Relaxed structures from a DFT study of the ligand transfer F* + AlCl(CH3)2 → Cl* + AlF(CH3)2, which hands Cl to a top In atom (originally bonded to 6 F) on InF3(01-12)

They can include metastable forms and reference structures, such as a clean host or a free molecule. Learned potentials proposed many of the starting structures, and made any amorphous part.

A slab (AlC2ClF72H6In24), relaxed in r2SCAN+rVV10 with the first 24 atoms held:
106
Lattice="11.4597 0 0 5.7299 10.2496 0 0 0 27.5" pbc="T T F"
F 4.925 1.24 6.003
F 10.655 1.24 6.003
F 7.801 6.435 6
F 13.531 6.436 6
F 10.554 8.828 6.565
F 16.284 8.828 6.565
F 7.689 9.105 6.56
F 13.419 9.105 6.56
F 5.389 3.709 6.727
F 11.118 3.709 6.727
F 2.524 3.971 6.723
F 8.254 3.971 6.723
In 0.406 0.037 7.272
In 6.136 0.037 7.272
F 1.966 1.437 7.312
F 7.696 1.437 7.312
In 3.796 2.465 7.317
In 9.526 2.465 7.317
In 6.662 5.218 7.319
In 12.392 5.218 7.319
F 4.825 6.239 7.313
F 10.555 6.239 7.314
In 9 7.645 7.278
In 14.73 7.645 7.277
F 4.739 1 8.486
F 10.45 0.986 8.476
F 7.548 6.727 8.459
F 13.291 6.721 8.462
F 9.632 8.373 9.122
F 15.345 8.378 9.132
F 6.757 9.579 9.125
F 12.504 9.568 9.124
F 3.713 3.337 9.199
F 9.457 3.34 9.199
F 6.625 4.294 9.181
F 12.333 4.335 9.203
F 5.842 6.759 10.521
F 3.01 0.867 10.618
F 8.726 0.885 10.573
F 8.796 5.908 10.587
F 11.585 6.795 10.551
F 5.941 1.757 10.738
F 11.691 1.766 10.677
F 14.491 5.943 10.653
In 4.08 2.572 11.113
In 9.828 2.554 11.105
In 6.953 5.098 11.083
In 12.65 5.115 11.128
In 9.78 7.656 11.088
In 15.535 7.661 11.09
In 6.933 10.24 11.101
In 12.675 10.234 11.095
F 7.909 8.453 11.461
F 5.093 4.315 11.565
F 10.817 4.291 11.613
F 13.737 8.54 11.626
F 10.878 9.347 11.567
F 16.582 9.376 11.603
F 8.052 3.442 11.683
F 2.301 3.461 11.668
F 10.034 1.786 13.045
F 7.296 5.845 12.998
F 10.106 6.82 12.975
F 4.422 6.945 13.013
F 1.382 0.688 13.057
F 7.197 0.679 13.053
F 4.179 1.899 13.094
F 12.939 5.89 13.05
F 6.295 3.417 13.716
F 9.16 9.219 13.658
F 12.109 3.468 13.794
F 14.912 9.218 14.282
F 6.4 8.587 14.594
F 11.84 8.741 14.588
F 9.185 3.951 14.779
In 7.325 4.851 14.832
In 10.039 7.721 14.838
In 10.647 2.47 14.911
In 4.791 2.641 14.945
In 7.751 10.155 14.875
F 3.321 4.102 15.027
In 12.906 5.042 14.95
In 4.557 7.612 14.965
In 13.264 10.233 14.962
F 5.638 5.929 15.357
F 14.173 6.652 15.419
F 8.49 6.441 15.468
F 11.825 0.924 15.63
F 5.89 1.025 15.613
F 8.966 1.39 15.608
F 3.168 1.48 15.597
F 11.325 6.271 15.551
F 6.228 3.617 16.193
F 11.783 3.731 16.217
F 8.968 8.977 16.156
F 13.359 9.311 16.848
Cl 4.774 8.417 17.294
H 12.5 6.536 17.809
H 14.152 5.939 18.002
Al 14.101 8.49 18.23
C 13.426 6.667 18.379
H 9.019 0.451 19.338
H 13.204 6.39 19.413
C 14.27 9.776 19.673
H 13.293 10.049 20.082
H 14.865 9.384 20.502

A slab (AlC2ClF72H6In24), relaxed in r2SCAN+rVV10 with the first 24 atoms held:
106
Lattice="11.4597 0 0 5.7299 10.2496 0 0 0 27.5" pbc="T T F"
F 4.925 1.24 6.003
F 10.655 1.24 6.003
F 7.801 6.435 6
F 13.531 6.436 6
F 10.554 8.828 6.565
F 16.284 8.828 6.565
F 7.689 9.105 6.56
F 13.419 9.105 6.56
F 5.389 3.709 6.727
F 11.118 3.709 6.727
F 2.524 3.971 6.723
F 8.254 3.971 6.723
In 0.406 0.037 7.272
In 6.136 0.037 7.272
F 1.966 1.437 7.312
F 7.696 1.437 7.312
In 3.796 2.465 7.317
In 9.526 2.465 7.317
In 6.662 5.218 7.319
In 12.392 5.218 7.319
F 4.825 6.239 7.313
F 10.555 6.239 7.314
In 9 7.645 7.278
In 14.73 7.645 7.277
F 4.719 0.985 8.476
F 10.475 1.009 8.489
F 7.562 6.724 8.462
F 13.285 6.721 8.459
F 9.611 8.409 9.114
F 15.36 8.371 9.124
F 6.768 9.59 9.143
F 12.48 9.575 9.127
F 3.724 3.335 9.203
F 9.435 3.337 9.197
F 6.592 4.335 9.202
F 12.362 4.286 9.177
F 11.566 6.746 10.47
F 2.992 0.875 10.587
F 8.735 0.855 10.621
F 8.746 5.934 10.642
F 14.522 5.901 10.595
F 5.846 6.787 10.552
F 5.952 1.756 10.677
F 11.67 1.743 10.778
In 9.803 7.652 11.042
In 4.088 2.549 11.108
In 9.803 2.564 11.105
In 6.908 5.105 11.132
In 12.675 5.097 11.081
In 15.504 7.652 11.092
In 6.949 10.222 11.136
In 12.656 10.235 11.104
F 10.808 4.317 11.535
F 13.629 8.444 11.456
F 5.082 4.277 11.635
F 8.019 8.519 11.632
F 10.853 9.35 11.608
F 16.605 9.338 11.584
F 2.315 3.445 11.689
F 8.021 3.447 11.655
F 10.197 6.903 12.942
F 4.318 1.782 13.041
F 12.998 5.871 12.992
F 4.358 6.824 12.985
F 1.518 0.628 13.103
F 7.081 0.659 13.071
F 9.882 1.908 13.092
F 7.164 5.86 13.056
F 11.989 3.47 13.693
F 14.857 9.219 13.667
F 6.422 3.438 13.83
F 9.249 9.27 14.349
F 6.116 8.733 14.537
F 3.461 3.977 14.721
F 12.117 8.6 14.729
In 13.06 4.865 14.821
In 15.773 7.738 14.845
In 4.906 2.477 14.908
In 10.509 2.666 14.929
In 10.297 7.585 14.872
In 13.482 10.181 14.899
F 9.068 4.157 15.033
In 7.165 5.049 14.982
In 7.538 10.2 15.043
F 8.414 6.729 15.257
F 11.386 5.956 15.403
F 11.574 1.025 15.543
F 14.22 6.457 15.466
F 3.211 1.439 15.603
F 8.87 1.532 15.602
F 5.6 6.3 15.585
F 6.087 0.937 15.652
F 11.971 3.618 16.173
F 5.997 3.751 16.229
F 14.721 9.009 16.165
F 10.173 8.069 16.921
H 8.827 5.342 17.42
Cl 7.42 9.336 17.379
H 7.187 6.048 17.549
C 8.177 5.993 18.017
Al 8.96 7.784 18.18
H 8.033 5.495 18.979
H 9.989 9.559 19.706
C 9.612 8.542 19.841
H 10.429 7.943 20.255
H 8.83 8.583 20.604

A slab (AlC2ClF72H6In24), relaxed in r2SCAN+rVV10 with the first 24 atoms held:
106
Lattice="11.4597 0 0 5.7299 10.2496 0 0 0 27.5" pbc="T T F"
F 4.925 1.24 6.003
F 10.655 1.24 6.003
F 7.801 6.435 6
F 13.531 6.436 6
F 10.554 8.828 6.565
F 16.284 8.828 6.565
F 7.689 9.105 6.56
F 13.419 9.105 6.56
F 5.389 3.709 6.727
F 11.118 3.709 6.727
F 2.524 3.971 6.723
F 8.254 3.971 6.723
In 0.406 0.037 7.272
In 6.136 0.037 7.272
F 1.966 1.437 7.312
F 7.696 1.437 7.312
In 3.796 2.465 7.317
In 9.526 2.465 7.317
In 6.662 5.218 7.319
In 12.392 5.218 7.319
F 4.825 6.239 7.313
F 10.555 6.239 7.314
In 9 7.645 7.278
In 14.73 7.645 7.277
F 4.74 1.001 8.486
F 10.45 0.986 8.477
F 7.548 6.726 8.459
F 13.29 6.721 8.462
F 9.631 8.373 9.122
F 15.345 8.377 9.132
F 6.756 9.578 9.125
F 12.503 9.569 9.126
F 3.713 3.338 9.199
F 9.456 3.339 9.2
F 6.625 4.294 9.18
F 12.332 4.335 9.203
F 5.842 6.759 10.523
F 3.009 0.867 10.616
F 8.725 0.884 10.574
F 8.796 5.908 10.588
F 11.585 6.795 10.552
F 5.94 1.756 10.74
F 11.69 1.766 10.677
F 14.49 5.943 10.653
In 4.079 2.572 11.112
In 9.827 2.554 11.105
In 6.953 5.097 11.083
In 12.65 5.115 11.128
In 9.78 7.655 11.089
In 15.535 7.661 11.09
In 6.933 10.24 11.101
In 12.674 10.233 11.097
F 7.91 8.453 11.462
F 5.092 4.315 11.565
F 10.816 4.292 11.613
F 13.737 8.539 11.628
F 10.877 9.346 11.569
F 16.581 9.376 11.603
F 8.051 3.442 11.682
F 2.301 3.461 11.668
F 10.033 1.784 13.044
F 7.295 5.844 12.998
F 10.105 6.821 12.977
F 4.418 6.948 13.015
F 1.38 0.685 13.058
F 7.195 0.671 13.058
F 4.176 1.897 13.092
F 12.938 5.89 13.05
F 6.294 3.414 13.714
F 9.159 9.219 13.661
F 12.107 3.466 13.792
F 14.912 9.22 14.295
F 6.397 8.585 14.6
F 11.841 8.737 14.604
F 9.186 3.954 14.772
In 7.324 4.848 14.83
In 10.035 7.719 14.842
In 10.644 2.47 14.91
In 4.788 2.64 14.942
In 12.903 5.04 14.949
In 7.748 10.153 14.876
F 3.319 4.102 15.022
In 4.554 7.608 14.969
In 13.261 10.234 14.971
F 5.633 5.924 15.352
F 14.168 6.651 15.424
F 11.319 6.264 15.548
F 8.484 6.441 15.47
F 11.821 0.923 15.629
F 5.881 1.022 15.611
F 8.959 1.398 15.607
F 3.163 1.481 15.595
F 6.225 3.615 16.19
F 11.782 3.727 16.216
F 8.966 8.976 16.158
F 13.365 9.335 16.867
Cl 4.773 8.397 17.302
H 12.489 6.561 17.771
H 14.121 5.939 18.042
Al 14.101 8.493 18.242
C 13.392 6.682 18.379
H 8.976 0.46 19.367
H 13.121 6.421 19.405
C 14.301 9.752 19.704
H 13.342 9.958 20.189
H 14.971 9.372 20.48

A slab (AlC2ClF72H6In24), relaxed in r2SCAN+rVV10 with the first 24 atoms held:
106
Lattice="11.4597 0 0 5.7299 10.2496 0 0 0 27.5" pbc="T T F"
F 4.925 1.24 6.003
F 10.655 1.24 6.003
F 7.801 6.435 6
F 13.531 6.436 6
F 10.554 8.828 6.565
F 16.284 8.828 6.565
F 7.689 9.105 6.56
F 13.419 9.105 6.56
F 5.389 3.709 6.727
F 11.118 3.709 6.727
F 2.524 3.971 6.723
F 8.254 3.971 6.723
In 0.406 0.037 7.272
In 6.136 0.037 7.272
F 1.966 1.437 7.312
F 7.696 1.437 7.312
In 3.796 2.465 7.317
In 9.526 2.465 7.317
In 6.662 5.218 7.319
In 12.392 5.218 7.319
F 4.825 6.239 7.313
F 10.555 6.239 7.314
In 9 7.645 7.278
In 14.73 7.645 7.277
F 4.74 1.001 8.486
F 10.45 0.986 8.477
F 7.548 6.727 8.459
F 13.29 6.721 8.462
F 9.631 8.373 9.122
F 15.345 8.378 9.132
F 6.757 9.579 9.125
F 12.503 9.569 9.125
F 3.713 3.338 9.199
F 9.457 3.339 9.2
F 6.625 4.294 9.18
F 12.333 4.335 9.202
F 5.842 6.76 10.522
F 3.009 0.868 10.617
F 8.725 0.885 10.575
F 8.796 5.908 10.587
F 11.585 6.795 10.551
F 5.941 1.757 10.739
F 11.69 1.766 10.677
F 14.49 5.943 10.652
In 4.079 2.572 11.112
In 9.827 2.554 11.106
In 6.953 5.098 11.083
In 12.65 5.115 11.127
In 9.78 7.656 11.088
In 15.535 7.661 11.09
In 6.933 10.24 11.101
In 12.674 10.234 11.097
F 7.909 8.454 11.461
F 5.092 4.315 11.564
F 10.816 4.292 11.614
F 13.736 8.54 11.627
F 10.877 9.347 11.568
F 16.581 9.376 11.603
F 8.052 3.443 11.683
F 2.301 3.461 11.668
F 10.033 1.786 13.046
F 7.296 5.845 12.997
F 10.105 6.821 12.975
F 4.418 6.946 13.014
F 1.379 0.686 13.058
F 7.196 0.674 13.057
F 4.177 1.896 13.091
F 12.939 5.89 13.05
F 6.295 3.415 13.713
F 9.158 9.219 13.66
F 12.107 3.465 13.793
F 14.91 9.218 14.289
F 6.396 8.586 14.597
F 11.841 8.738 14.599
F 9.186 3.952 14.777
In 7.325 4.85 14.829
In 10.036 7.72 14.84
In 10.646 2.469 14.913
In 4.789 2.641 14.94
In 12.904 5.04 14.949
In 7.748 10.153 14.876
F 3.32 4.102 15.02
In 4.554 7.609 14.967
In 13.262 10.234 14.968
F 5.636 5.926 15.352
F 14.17 6.65 15.425
F 11.32 6.266 15.547
F 8.487 6.441 15.469
F 11.822 0.923 15.633
F 5.884 1.024 15.611
F 8.962 1.394 15.609
F 3.164 1.481 15.594
F 6.226 3.616 16.189
F 11.784 3.73 16.217
F 8.966 8.976 16.157
F 13.364 9.331 16.862
Cl 4.772 8.401 17.299
H 12.492 6.563 17.764
H 14.117 5.939 18.062
Al 14.1 8.496 18.239
C 13.386 6.687 18.383
H 8.934 0.483 19.34
H 13.101 6.435 19.407
C 14.304 9.763 19.693
H 13.355 9.937 20.208
H 15.013 9.41 20.446

A slab (AlC2ClF72H6In24), relaxed in r2SCAN+rVV10 with the first 24 atoms held:
106
Lattice="11.4597 0 0 5.7299 10.2496 0 0 0 27.5" pbc="T T F"
F 4.925 1.24 6.003
F 10.655 1.24 6.003
F 7.801 6.435 6
F 13.531 6.436 6
F 10.554 8.828 6.565
F 16.284 8.828 6.565
F 7.689 9.105 6.56
F 13.419 9.105 6.56
F 5.389 3.709 6.727
F 11.118 3.709 6.727
F 2.524 3.971 6.723
F 8.254 3.971 6.723
In 0.406 0.037 7.272
In 6.136 0.037 7.272
F 1.966 1.437 7.312
F 7.696 1.437 7.312
In 3.796 2.465 7.317
In 9.526 2.465 7.317
In 6.662 5.218 7.319
In 12.392 5.218 7.319
F 4.825 6.239 7.313
F 10.555 6.239 7.314
In 9 7.645 7.278
In 14.73 7.645 7.277
F 4.719 0.985 8.476
F 10.475 1.009 8.489
F 7.56 6.725 8.462
F 13.285 6.721 8.459
F 9.612 8.409 9.114
F 15.36 8.37 9.125
F 6.768 9.59 9.143
F 12.479 9.575 9.127
F 3.724 3.334 9.203
F 9.436 3.336 9.197
F 6.593 4.334 9.201
F 12.362 4.286 9.177
F 11.567 6.746 10.472
F 2.993 0.874 10.588
F 8.735 0.854 10.621
F 8.747 5.933 10.638
F 14.522 5.901 10.596
F 5.846 6.786 10.552
F 5.952 1.755 10.677
F 11.67 1.742 10.778
In 9.803 7.65 11.041
In 4.088 2.548 11.108
In 9.804 2.563 11.105
In 6.91 5.104 11.129
In 12.675 5.095 11.082
In 15.505 7.651 11.093
In 6.949 10.222 11.137
In 12.656 10.234 11.105
F 10.809 4.316 11.537
F 13.63 8.444 11.457
F 5.082 4.277 11.631
F 8.018 8.517 11.63
F 10.854 9.348 11.61
F 16.605 9.337 11.585
F 2.315 3.443 11.689
F 8.022 3.447 11.655
F 10.192 6.899 12.942
F 4.318 1.779 13.041
F 12.998 5.868 12.995
F 4.359 6.823 12.986
F 1.516 0.625 13.105
F 7.083 0.659 13.071
F 9.882 1.907 13.091
F 7.17 5.863 13.052
F 11.99 3.465 13.695
F 14.859 9.216 13.668
F 6.416 3.44 13.823
F 9.243 9.264 14.345
F 6.116 8.73 14.54
F 3.46 3.974 14.724
F 12.117 8.596 14.72
In 13.06 4.861 14.824
In 15.773 7.734 14.848
In 4.907 2.474 14.908
In 10.507 2.663 14.93
In 10.295 7.583 14.87
In 13.481 10.177 14.899
F 9.064 4.151 15.037
In 7.164 5.047 14.974
In 7.536 10.197 15.046
F 8.417 6.719 15.267
F 11.386 5.956 15.402
F 11.573 1.022 15.544
F 14.221 6.452 15.469
F 3.211 1.435 15.602
F 8.868 1.528 15.601
F 5.601 6.295 15.584
F 6.084 0.931 15.652
F 11.965 3.618 16.177
F 6.004 3.747 16.225
F 14.717 9.004 16.166
F 10.186 8.087 16.914
Cl 7.423 9.332 17.381
H 8.901 5.364 17.451
H 7.245 6.027 17.574
C 8.236 6.001 18.044
Al 8.987 7.806 18.187
H 8.105 5.507 19.01
H 10.077 9.586 19.662
C 9.643 8.598 19.831
H 10.418 7.974 20.287
H 8.85 8.714 20.575

A slab (ClF71In24), relaxed in r2SCAN+rVV10 with the first 24 atoms held:
96
Lattice="11.4597 0 0 5.7299 10.2496 0 0 0 27.5" pbc="T T F"
F 4.925 1.24 6.003
F 10.655 1.24 6.003
F 7.801 6.435 6
F 13.531 6.436 6
F 10.554 8.828 6.565
F 16.284 8.828 6.565
F 7.689 9.105 6.56
F 13.419 9.105 6.56
F 5.389 3.709 6.727
F 11.118 3.709 6.727
F 2.524 3.971 6.723
F 8.254 3.971 6.723
In 0.406 0.037 7.272
In 6.136 0.037 7.272
F 1.966 1.437 7.312
F 7.696 1.437 7.312
In 3.796 2.465 7.317
In 9.526 2.465 7.317
In 6.662 5.218 7.319
In 12.392 5.218 7.319
F 4.825 6.239 7.313
F 10.555 6.239 7.314
In 9 7.645 7.278
In 14.73 7.645 7.277
F 4.723 0.989 8.482
F 10.458 0.993 8.481
F 7.559 6.72 8.463
F 13.289 6.718 8.463
F 9.629 8.373 9.123
F 15.358 8.376 9.122
F 6.771 9.603 9.136
F 12.505 9.578 9.117
F 3.711 3.331 9.202
F 9.451 3.323 9.212
F 6.62 4.303 9.186
F 12.344 4.297 9.184
F 11.561 6.744 10.505
F 5.835 6.759 10.51
F 3.008 0.859 10.645
F 8.749 0.859 10.637
F 8.79 5.898 10.613
F 14.515 5.901 10.609
F 5.957 1.756 10.699
F 11.68 1.75 10.741
In 4.095 2.56 11.107
In 9.819 2.56 11.129
In 6.939 5.106 11.096
In 12.671 5.096 11.091
In 9.789 7.642 11.08
In 15.516 7.644 11.08
In 6.939 10.229 11.131
In 12.67 10.228 11.093
F 7.928 8.45 11.489
F 13.651 8.447 11.478
F 5.092 4.303 11.575
F 10.838 4.286 11.618
F 10.873 9.336 11.567
F 16.599 9.336 11.583
F 2.315 3.445 11.682
F 8.041 3.451 11.684
F 7.242 5.914 13.002
F 12.972 5.874 13.01
F 4.402 6.854 12.982
F 10.166 6.852 12.979
F 1.368 0.628 13.131
F 7.1 0.641 13.063
F 4.269 1.843 13.063
F 9.985 1.856 13.106
F 6.328 3.501 13.733
F 9.185 9.202 13.704
F 14.893 9.237 13.697
F 12.092 3.415 13.799
F 6.261 8.65 14.668
F 11.955 8.732 14.828
In 4.896 2.558 14.916
F 3.356 3.987 14.91
F 9.081 4.058 14.858
In 7.205 5.015 14.877
In 12.969 4.984 14.885
In 10.116 7.72 14.861
In 4.369 7.754 14.851
In 7.781 10.102 14.939
In 13.465 10.17 14.906
In 10.564 2.602 14.964
F 14.217 6.532 15.444
F 5.599 6.228 15.5
F 11.37 6.227 15.475
F 8.466 6.542 15.451
F 6.136 1.045 15.629
F 3.33 1.379 15.587
F 8.89 1.5 15.591
F 6.111 3.758 16.195
F 11.793 3.835 16.222
F 9.049 8.952 16.201
F 14.728 9.007 16.169
Cl 11.764 0.872 16.344
